Relaxed structures from a DFT study of O on N's site at the I2 stacking fault on (0001) in GaN (P63mc)

They can include metastable forms and reference structures, such as a clean host or a free molecule. Learned potentials proposed many of the starting structures, and made any amorphous part.

A guest at one site (Ga120N119O, charge +1), relaxed in r2SCAN:
240
Lattice="9.551 -5.5143 0 0 11.0286 0 -1.5918 -0.9191 25.9299" pbc="T T T"
Ga 4.776 -2.757 -0.002
Ga 7.96 -2.757 -0.002
Ga 0 0 -0.001
Ga 3.184 0 -0.002
Ga 6.368 0 -0.002
Ga 1.592 2.757 -0.002
Ga 4.776 2.757 -0.002
Ga 7.959 2.757 -0.002
Ga 0 5.514 -0.002
Ga 3.184 5.514 -0.002
Ga 6.368 5.514 -0.002
Ga 1.592 8.272 -0.002
N 4.776 -2.757 1.952
N 7.96 -2.757 1.952
N 0 0 1.953
N 3.184 0 1.952
N 6.368 0 1.952
N 1.592 2.757 1.952
N 4.776 2.757 1.952
N 7.96 2.758 1.952
N 0 5.515 1.952
N 3.184 5.515 1.952
N 6.368 5.514 1.952
N 1.592 8.272 1.952
Ga 6.368 -3.676 2.587
Ga 1.592 -0.919 2.588
Ga 4.776 -0.919 2.587
Ga 7.959 -0.919 2.587
Ga 0 1.838 2.588
Ga 3.184 1.838 2.587
Ga 6.368 1.838 2.587
Ga 1.592 4.596 2.587
Ga 4.776 4.595 2.587
Ga 7.96 4.596 2.588
Ga 0 7.353 2.587
Ga 3.184 7.353 2.587
N 6.368 -3.676 4.544
N 1.592 -0.919 4.546
N 4.776 -0.919 4.543
N 7.959 -0.919 4.543
N 0 1.838 4.546
N 3.184 1.838 4.544
N 6.368 1.838 4.544
N 1.592 4.595 4.543
N 4.776 4.596 4.544
N 7.96 4.596 4.546
N 0 7.353 4.544
N 3.184 7.353 4.543
Ga 4.775 -2.757 5.175
Ga 7.959 -2.756 5.175
Ga 0 0 5.176
Ga 3.185 0 5.175
Ga 6.368 0 5.175
Ga 1.593 2.758 5.175
Ga 4.776 2.758 5.175
Ga 7.959 2.756 5.175
Ga 0 5.514 5.175
Ga 3.184 5.515 5.175
Ga 6.367 5.515 5.175
Ga 1.592 8.271 5.175
N 4.776 -2.757 7.134
N 7.959 -2.756 7.136
N 0 0 7.143
N 3.185 0 7.136
N 6.368 0 7.134
N 1.592 2.758 7.136
N 4.776 2.757 7.134
N 7.959 2.757 7.136
N 0 5.515 7.134
N 3.184 5.514 7.134
N 6.367 5.514 7.136
N 1.593 8.271 7.136
Ga 6.366 -3.675 7.764
Ga 1.597 -0.922 7.757
Ga 4.778 -0.92 7.765
Ga 7.959 -0.917 7.765
Ga 0 1.844 7.757
Ga 3.185 1.839 7.764
Ga 6.366 1.837 7.764
Ga 1.592 4.598 7.765
Ga 4.774 4.595 7.765
Ga 7.955 4.593 7.757
Ga 0 7.351 7.764
Ga 3.186 7.351 7.765
N 6.367 -3.676 9.724
N 1.592 -0.919 9.736
N 4.775 -0.919 9.725
N 7.96 -0.92 9.725
N 0 1.838 9.736
N 3.185 1.839 9.724
N 6.368 1.839 9.725
N 1.592 4.595 9.725
N 4.777 4.595 9.725
N 7.96 4.596 9.736
N 0.001 7.352 9.724
N 3.184 7.353 9.725
Ga 0.001 0 10.266
Ga 4.775 -2.756 10.357
Ga 7.952 -2.752 10.353
Ga 3.191 0.004 10.353
Ga 6.368 0 10.355
Ga 7.96 2.749 10.352
Ga 1.599 2.762 10.353
Ga 4.777 2.758 10.357
Ga 0 5.513 10.357
Ga 3.184 5.514 10.355
Ga 6.361 5.519 10.352
Ga 1.592 8.263 10.353
N 4.778 -2.758 12.315
N 7.969 -2.763 12.313
O 0.001 0 12.318
N 3.174 -0.004 12.313
N 6.368 0 12.313
N 1.584 2.751 12.313
N 4.775 2.756 12.315
N 7.961 2.768 12.312
N 0.001 5.516 12.315
N 3.184 5.514 12.313
N 6.378 5.51 12.313
N 1.591 8.282 12.313
Ga 7.894 -4.557 12.987
Ga 3.191 -1.842 12.966
Ga 6.364 -1.833 12.962
Ga 4.782 0.92 12.962
Ga 7.958 0.913 12.962
Ga 1.658 0.957 12.987
Ga 0.001 3.684 12.966
Ga 3.188 3.681 12.962
Ga 6.361 3.672 12.966
Ga 1.594 6.428 12.962
Ga 4.77 6.435 12.962
Ga 0.001 9.115 12.987
N 7.969 -4.6 14.904
N 3.186 -1.839 14.911
N 6.371 -1.839 14.909
N 1.583 0.914 14.904
N 4.773 0.917 14.909
N 7.96 0.923 14.909
N 0.001 3.678 14.911
N 3.181 3.675 14.909
N 6.366 3.675 14.911
N 1.593 6.437 14.909
N 4.779 6.432 14.909
N 0.001 9.201 14.904
Ga 6.363 -3.673 15.567
Ga 1.6 -0.923 15.567
Ga 4.778 -0.92 15.564
Ga 7.96 -0.916 15.564
Ga 0 1.847 15.567
Ga 3.189 1.841 15.567
Ga 6.366 1.837 15.564
Ga 1.593 4.598 15.564
Ga 4.774 4.594 15.564
Ga 7.952 4.591 15.567
Ga 0.001 7.347 15.567
Ga 3.186 7.351 15.564
N 6.37 -3.678 17.506
N 1.592 -0.919 17.506
N 4.777 -0.92 17.507
N 7.96 -0.918 17.507
N 0 1.838 17.506
N 3.182 1.837 17.506
N 6.367 1.838 17.507
N 1.592 4.596 17.507
N 4.775 4.594 17.507
N 7.96 4.596 17.506
N 0 7.355 17.506
N 3.185 7.352 17.507
Ga 7.96 -4.596 18.159
Ga 3.186 -1.839 18.157
Ga 6.369 -1.838 18.157
Ga 1.591 0.919 18.159
Ga 4.776 0.918 18.157
Ga 7.959 0.92 18.157
Ga 0 3.678 18.157
Ga 3.183 3.677 18.157
Ga 6.366 3.675 18.157
Ga 1.593 6.434 18.157
Ga 4.776 6.432 18.157
Ga 0 9.192 18.159
N 7.96 -4.595 20.102
N 3.184 -1.838 20.101
N 6.368 -1.838 20.101
N 1.592 0.919 20.102
N 4.776 0.919 20.101
N 7.96 0.919 20.101
N 0 3.676 20.101
N 3.184 3.676 20.101
N 6.368 3.676 20.101
N 1.592 6.434 20.101
N 4.776 6.433 20.101
N 0 9.191 20.102
Ga 6.368 -3.676 20.748
Ga 1.592 -0.919 20.749
Ga 4.776 -0.919 20.748
Ga 7.96 -0.919 20.748
Ga 0 1.838 20.749
Ga 3.184 1.838 20.749
Ga 6.368 1.838 20.748
Ga 1.592 4.595 20.748
Ga 4.776 4.595 20.748
Ga 7.959 4.595 20.749
Ga 0 7.352 20.749
Ga 3.184 7.352 20.748
N 6.368 -3.676 22.696
N 1.592 -0.919 22.696
N 4.776 -0.919 22.695
N 7.959 -0.919 22.695
N 0 1.838 22.696
N 3.184 1.838 22.696
N 6.368 1.838 22.695
N 1.592 4.595 22.696
N 4.776 4.595 22.695
N 7.959 4.595 22.696
N 0 7.353 22.696
N 3.184 7.352 22.695
Ga 7.959 -4.595 23.339
Ga 3.184 -1.838 23.339
Ga 6.368 -1.838 23.338
Ga 1.592 0.919 23.339
Ga 4.776 0.919 23.338
Ga 7.959 0.919 23.339
Ga 0 3.676 23.339
Ga 3.184 3.676 23.338
Ga 6.367 3.676 23.339
Ga 1.592 6.433 23.338
Ga 4.776 6.433 23.338
Ga 0 9.191 23.339
N 7.959 -4.595 25.29
N 3.184 -1.838 25.289
N 6.368 -1.838 25.289
N 1.592 0.919 25.29
N 4.776 0.919 25.289
N 7.959 0.919 25.289
N 0 3.676 25.289
N 3.184 3.676 25.289
N 6.368 3.676 25.289
N 1.592 6.434 25.289
N 4.776 6.433 25.289
N 0 9.191 25.29

A guest at one site (Ga120N119O, charge +1), relaxed in r2SCAN:
240
Lattice="9.551 -5.5143 0 0 11.0286 0 -1.5918 -0.9191 25.9299" pbc="T T T"
Ga 4.776 -2.757 0.001
Ga 7.96 -2.757 0.001
Ga 0.001 0 0.001
Ga 3.184 0 0.001
Ga 6.368 0 0.001
Ga 1.592 2.758 0.001
Ga 4.776 2.758 0.001
Ga 7.96 2.758 0.001
Ga 0.001 5.515 0
Ga 3.184 5.515 0.001
Ga 6.368 5.515 0
Ga 1.593 8.272 0.001
N 4.776 -2.757 1.951
N 7.96 -2.757 1.951
N 0.001 0.001 1.951
N 3.184 0 1.951
N 6.368 0 1.951
N 1.592 2.758 1.951
N 4.776 2.758 1.951
N 7.96 2.758 1.951
N 0.001 5.515 1.951
N 3.184 5.515 1.951
N 6.368 5.515 1.951
N 1.592 8.272 1.951
Ga 6.368 -3.676 2.59
Ga 1.592 -0.919 2.59
Ga 4.776 -0.919 2.59
Ga 7.96 -0.919 2.59
Ga 0.001 1.839 2.59
Ga 3.184 1.839 2.59
Ga 6.368 1.839 2.59
Ga 1.592 4.596 2.59
Ga 4.776 4.596 2.59
Ga 7.96 4.596 2.59
Ga 0.001 7.353 2.59
Ga 3.184 7.353 2.59
N 6.368 -3.676 4.544
N 1.592 -0.918 4.544
N 4.776 -0.918 4.544
N 7.96 -0.919 4.544
N 0.001 1.839 4.544
N 3.184 1.839 4.544
N 6.368 1.839 4.544
N 1.592 4.596 4.544
N 4.776 4.596 4.544
N 7.96 4.596 4.544
N 0.001 7.353 4.544
N 3.184 7.353 4.544
Ga 4.776 -2.757 5.179
Ga 7.96 -2.757 5.179
Ga 0.001 0.001 5.179
Ga 3.184 0.001 5.179
Ga 6.368 0.001 5.179
Ga 1.592 2.758 5.179
Ga 4.776 2.758 5.179
Ga 7.96 2.758 5.178
Ga 0.001 5.515 5.179
Ga 3.184 5.515 5.178
Ga 6.368 5.515 5.178
Ga 1.592 8.272 5.179
N 4.776 -2.756 7.135
N 7.96 -2.757 7.136
N 0.001 0.001 7.137
N 3.184 0.001 7.137
N 6.368 0 7.135
N 1.592 2.758 7.137
N 4.776 2.758 7.136
N 7.96 2.758 7.135
N 0.001 5.515 7.135
N 3.184 5.515 7.135
N 6.368 5.515 7.135
N 1.592 8.272 7.136
Ga 6.368 -3.676 7.767
Ga 1.592 -0.919 7.766
Ga 4.777 -0.919 7.766
Ga 7.96 -0.918 7.767
Ga 0 1.839 7.766
Ga 3.185 1.839 7.766
Ga 6.368 1.839 7.767
Ga 1.592 4.597 7.767
Ga 4.776 4.596 7.767
Ga 7.959 4.596 7.766
Ga 0 7.353 7.767
Ga 3.184 7.353 7.767
N 6.368 -3.676 9.726
N 1.592 -0.918 9.729
N 4.776 -0.919 9.728
N 7.96 -0.918 9.726
N 0.001 1.838 9.729
N 3.184 1.839 9.729
N 6.368 1.839 9.726
N 1.592 4.596 9.728
N 4.776 4.596 9.726
N 7.96 4.596 9.728
N 0 7.353 9.726
N 3.184 7.353 9.726
Ga -0.002 -0.001 10.347
Ga 3.187 -0.001 10.347
Ga 1.592 2.761 10.347
Ga 4.776 -2.758 10.355
Ga 7.957 -2.755 10.354
Ga 6.369 0.001 10.355
Ga 4.779 2.759 10.354
Ga 7.96 2.756 10.355
Ga -0.001 5.515 10.355
Ga 3.186 5.515 10.355
Ga 6.367 5.516 10.355
Ga 1.592 8.269 10.354
N 4.775 -2.756 12.317
N 7.959 -2.756 12.317
N 0.002 0.001 12.329
N 3.183 0.001 12.329
N 6.367 0.001 12.317
N 1.592 2.756 12.329
N 4.777 2.758 12.317
N 7.961 2.758 12.317
N 0.001 5.513 12.318
N 3.184 5.513 12.317
N 6.369 5.515 12.317
N 1.592 8.27 12.316
Ga 7.953 -4.591 12.948
Ga 3.184 -1.846 12.948
Ga 1.592 0.919 12.867
Ga 4.783 0.924 12.948
Ga -0.007 3.68 12.948
Ga 3.192 3.68 12.948
Ga 0.001 9.182 12.948
Ga 6.366 -1.837 12.952
Ga 7.96 0.919 12.95
Ga 6.37 3.678 12.952
Ga 1.592 6.431 12.952
Ga 4.776 6.434 12.95
N 7.97 -4.6 14.907
N 3.183 -1.827 14.907
N 6.369 -1.838 14.91
O 1.592 0.919 14.916
N 4.766 0.915 14.907
N 7.96 0.919 14.908
N 0.01 3.67 14.908
N 3.176 3.67 14.907
N 6.367 3.676 14.91
N 1.593 6.435 14.91
N 4.776 6.434 14.908
N 0.002 9.201 14.907
Ga 6.362 -3.675 15.558
Ga 1.593 -0.996 15.584
Ga 4.783 -0.922 15.563
Ga 7.956 -0.914 15.558
Ga 6.374 1.84 15.558
Ga -0.066 1.876 15.584
Ga 3.251 1.877 15.584
Ga 1.593 4.603 15.563
Ga 4.781 4.6 15.558
Ga 7.954 4.592 15.563
Ga -0.001 7.346 15.558
Ga 3.186 7.347 15.558
N 6.371 -3.677 17.504
N 1.593 -0.911 17.5
N 4.778 -0.92 17.506
N 7.963 -0.92 17.504
N 0.008 1.834 17.5
N 3.178 1.835 17.5
N 6.366 1.837 17.504
N 1.593 4.597 17.506
N 4.774 4.594 17.504
N 7.959 4.595 17.506
N 0.001 7.355 17.504
N 3.184 7.355 17.504
Ga 7.955 -4.6 18.159
Ga 3.192 -1.84 18.16
Ga 6.371 -1.84 18.156
Ga 1.593 0.919 18.164
Ga 4.782 0.914 18.159
Ga 7.96 0.919 18.155
Ga 0.003 3.684 18.159
Ga 3.183 3.684 18.16
Ga 6.365 3.675 18.156
Ga 1.593 6.437 18.156
Ga 4.776 6.434 18.155
Ga -0.006 9.189 18.159
N 7.962 -4.595 20.099
N 3.183 -1.837 20.099
N 6.368 -1.838 20.099
N 1.593 0.919 20.099
N 4.775 0.92 20.099
N 7.96 0.919 20.098
N 0.001 3.675 20.099
N 3.184 3.675 20.099
N 6.368 3.676 20.099
N 1.593 6.433 20.099
N 4.776 6.433 20.098
N 0.002 9.192 20.099
Ga 6.368 -3.676 20.749
Ga 4.777 -0.919 20.749
Ga 7.959 -0.919 20.749
Ga 6.369 1.839 20.749
Ga 1.593 4.596 20.749
Ga 4.777 4.596 20.749
Ga 7.96 4.595 20.749
Ga 0.001 7.352 20.749
Ga 3.185 7.352 20.749
Ga 1.593 -0.92 20.752
Ga 0 1.839 20.752
Ga 3.185 1.839 20.752
N 6.368 -3.676 22.693
N 1.593 -0.919 22.695
N 4.776 -0.919 22.693
N 7.96 -0.919 22.693
N 0.001 1.838 22.694
N 3.184 1.838 22.695
N 6.368 1.838 22.693
N 1.593 4.595 22.693
N 4.776 4.595 22.693
N 7.96 4.595 22.693
N 0.001 7.353 22.693
N 3.184 7.353 22.693
Ga 7.96 -4.595 23.341
Ga 3.185 -1.838 23.341
Ga 6.368 -1.838 23.34
Ga 1.593 0.919 23.342
Ga 4.777 0.919 23.341
Ga 7.96 0.919 23.34
Ga 0.001 3.677 23.341
Ga 3.184 3.677 23.341
Ga 6.368 3.676 23.34
Ga 1.593 6.434 23.34
Ga 4.776 6.434 23.34
Ga 0 9.191 23.341
N 7.96 -4.595 25.288
N 3.184 -1.838 25.288
N 6.368 -1.838 25.287
N 1.593 0.919 25.288
N 4.776 0.919 25.288
N 7.96 0.919 25.287
N 0.001 3.677 25.288
N 3.184 3.677 25.288
N 6.368 3.677 25.287
N 1.593 6.434 25.287
N 4.776 6.434 25.287
N 0.001 9.191 25.288

A guest at one site (Ga120N119O, charge +1), relaxed in r2SCAN:
240
Lattice="9.551 -5.5143 0 0 11.0286 0 -1.5918 -0.9191 25.9299" pbc="T T T"
N 4.776 -2.757 1.951
N 7.96 -2.758 1.951
N 0 -0.001 1.952
N 3.184 0 1.954
N 6.368 -0.001 1.952
N 1.593 2.756 1.954
N 4.775 2.756 1.954
N 7.959 2.756 1.951
N 0.001 5.514 1.951
N 3.184 5.514 1.952
N 6.367 5.514 1.951
N 1.592 8.271 1.951
Ga 6.368 -3.677 2.582
Ga 1.592 -0.92 2.583
Ga 4.777 -0.92 2.583
Ga 7.96 -0.92 2.582
Ga 0 1.837 2.583
Ga 3.184 1.837 2.585
Ga 6.369 1.837 2.583
Ga 1.592 4.595 2.583
Ga 4.776 4.595 2.583
Ga 7.959 4.594 2.582
Ga 0 7.352 2.582
Ga 3.184 7.352 2.582
N 6.368 -3.677 4.542
N 1.592 -0.92 4.545
N 4.776 -0.92 4.545
N 7.96 -0.92 4.541
N 0 1.838 4.545
N 6.368 1.838 4.545
N 1.592 4.595 4.545
N 4.776 4.595 4.545
N 7.96 4.595 4.541
N 0.001 7.352 4.542
N 3.184 7.352 4.541
N 3.184 1.837 4.553
Ga 4.776 -2.76 5.172
Ga 7.958 -2.757 5.172
Ga -0.001 -0.002 5.172
Ga 3.184 -0.007 5.167
Ga 6.37 -0.002 5.172
Ga 1.587 2.759 5.167
Ga 4.781 2.759 5.166
Ga 7.962 2.757 5.172
Ga -0.001 5.515 5.172
Ga 3.184 5.516 5.172
Ga 6.369 5.515 5.172
Ga 1.592 8.269 5.172
N 4.776 -2.757 7.132
N 7.961 -2.758 7.132
N -0.001 -0.002 7.132
N 3.184 -0.001 7.147
N 6.37 -0.002 7.132
N 1.592 2.756 7.147
N 4.776 2.756 7.147
N 7.959 2.756 7.132
N 0.001 5.513 7.132
N 3.184 5.516 7.132
N 6.367 5.513 7.132
N 1.592 8.272 7.132
Ga 3.184 1.837 7.678
Ga 6.368 -3.677 7.763
Ga 1.583 -0.924 7.762
Ga 4.785 -0.924 7.762
Ga 7.962 -0.921 7.766
Ga -0.008 1.832 7.762
Ga 6.376 1.832 7.762
Ga 1.593 4.604 7.762
Ga 4.775 4.604 7.762
Ga 7.957 4.593 7.766
Ga 0.001 7.352 7.763
Ga 3.184 7.355 7.766
N 6.368 -3.677 9.72
N 1.592 -0.908 9.72
N 4.777 -0.908 9.72
N 7.962 -0.921 9.722
N 0.01 1.831 9.72
O 3.184 1.837 9.722
N 6.358 1.831 9.72
N 1.603 4.589 9.72
N 4.766 4.589 9.72
N 7.957 4.593 9.722
N 0.001 7.352 9.72
N 3.184 7.355 9.722
Ga 4.778 -2.763 10.366
Ga 7.954 -2.757 10.366
Ga 3.184 -0.078 10.388
Ga -0.008 -0.006 10.372
Ga 6.376 -0.006 10.372
Ga 1.526 2.795 10.388
Ga 4.842 2.795 10.388
Ga 7.966 2.757 10.366
Ga -0.003 5.518 10.366
Ga 3.184 5.523 10.372
Ga 6.371 5.518 10.366
Ga 1.59 8.265 10.366
N 4.777 -2.754 12.314
N 7.962 -2.76 12.314
N -0.002 -0.002 12.317
N 3.184 0.01 12.307
N 6.37 -0.002 12.317
N 1.602 2.751 12.307
N 4.767 2.751 12.307
N 7.957 2.754 12.314
N 0.004 5.512 12.314
N 3.184 5.516 12.317
N 6.365 5.512 12.314
N 1.592 8.274 12.314
Ga 7.957 -4.597 12.968
Ga 3.184 -1.844 12.969
Ga 6.37 -1.841 12.968
Ga 1.585 0.914 12.969
Ga 4.783 0.914 12.969
Ga 7.962 0.917 12.968
Ga -0.004 3.678 12.969
Ga 3.184 3.684 12.969
Ga 6.372 3.678 12.969
Ga 1.592 6.435 12.968
Ga 4.776 6.435 12.968
Ga -0.002 9.188 12.968
N 7.959 -4.597 14.912
N 3.184 -1.835 14.91
N 6.369 -1.839 14.912
N 1.593 0.919 14.91
N 4.775 0.919 14.91
N 7.961 0.917 14.912
N 0.003 3.674 14.91
N 3.184 3.675 14.91
N 6.365 3.674 14.91
N 1.593 6.434 14.912
N 4.776 6.434 14.912
N -0.001 9.189 14.912
Ga 6.368 -3.677 15.565
Ga 1.591 -0.92 15.564
Ga 4.778 -0.92 15.564
Ga 7.961 -0.92 15.564
Ga -0.001 1.836 15.564
Ga 3.184 1.837 15.564
Ga 6.369 1.836 15.564
Ga 1.593 4.596 15.564
Ga 4.775 4.596 15.564
Ga 7.959 4.594 15.564
Ga 0 7.352 15.565
Ga 3.184 7.353 15.564
N 6.368 -3.677 17.51
N 1.592 -0.919 17.508
N 4.776 -0.919 17.508
N 7.96 -0.92 17.509
N 0.001 1.837 17.508
N 3.184 1.837 17.508
N 6.368 1.837 17.508
N 1.593 4.594 17.508
N 4.776 4.594 17.508
N 7.959 4.594 17.508
N 0 7.352 17.51
N 3.184 7.353 17.509
Ga 7.959 -4.596 18.155
Ga 3.184 -1.838 18.156
Ga 6.368 -1.839 18.155
Ga 1.592 0.918 18.156
Ga 4.776 0.918 18.156
Ga 7.96 0.918 18.155
Ga 0.001 3.675 18.155
Ga 3.184 3.675 18.156
Ga 6.367 3.675 18.156
Ga 1.592 6.433 18.155
Ga 4.776 6.433 18.155
Ga 0 9.19 18.155
N 7.96 -4.596 20.103
N 3.184 -1.839 20.103
N 6.368 -1.839 20.103
N 1.592 0.918 20.103
N 4.776 0.918 20.103
N 7.96 0.918 20.103
N 0.001 3.675 20.103
N 3.184 3.675 20.103
N 6.368 3.675 20.103
N 1.592 6.433 20.103
N 4.776 6.433 20.103
N 0 9.19 20.103
Ga 6.368 -3.677 20.746
Ga 1.592 -0.92 20.746
Ga 4.776 -0.92 20.746
Ga 7.96 -0.92 20.746
Ga 0.001 1.837 20.746
Ga 3.184 1.837 20.746
Ga 6.368 1.837 20.746
Ga 1.592 4.595 20.746
Ga 4.776 4.595 20.746
Ga 7.96 4.595 20.746
Ga 0 7.352 20.746
Ga 3.184 7.352 20.746
N 6.368 -3.677 22.697
N 1.592 -0.92 22.697
N 4.776 -0.92 22.697
N 7.96 -0.92 22.697
N 0.001 1.837 22.697
N 3.184 1.837 22.697
N 6.368 1.837 22.697
N 1.592 4.594 22.697
N 4.776 4.594 22.697
N 7.96 4.595 22.697
N 0 7.352 22.697
N 3.184 7.352 22.697
Ga 7.96 -4.596 23.336
Ga 3.184 -1.839 23.336
Ga 6.368 -1.839 23.335
Ga 1.592 0.918 23.336
Ga 4.776 0.918 23.336
Ga 7.96 0.918 23.335
Ga 0.001 3.675 23.336
Ga 3.184 3.675 23.336
Ga 6.368 3.676 23.335
Ga 1.592 6.433 23.335
Ga 4.776 6.433 23.335
Ga 0.001 9.19 23.336
N 7.96 -4.596 25.29
N 3.184 -1.838 25.29
N 6.368 -1.839 25.289
N 1.592 0.918 25.291
N 4.776 0.918 25.29
N 7.96 0.918 25.289
N 0.001 3.675 25.29
N 3.184 3.675 25.29
N 6.368 3.676 25.29
N 1.592 6.433 25.289
N 4.776 6.433 25.289
N 0.001 9.19 25.29
Ga 3.184 -3.677 25.924
Ga 6.368 -3.677 25.924
Ga -1.591 -0.92 25.925
Ga 1.592 -0.92 25.925
Ga 4.776 -0.92 25.925
Ga 0.001 1.837 25.925
Ga 3.184 1.837 25.925
Ga 6.368 1.837 25.924
Ga -1.591 4.595 25.924
Ga 1.592 4.595 25.925
Ga 4.776 4.595 25.924
Ga 0 7.352 25.924
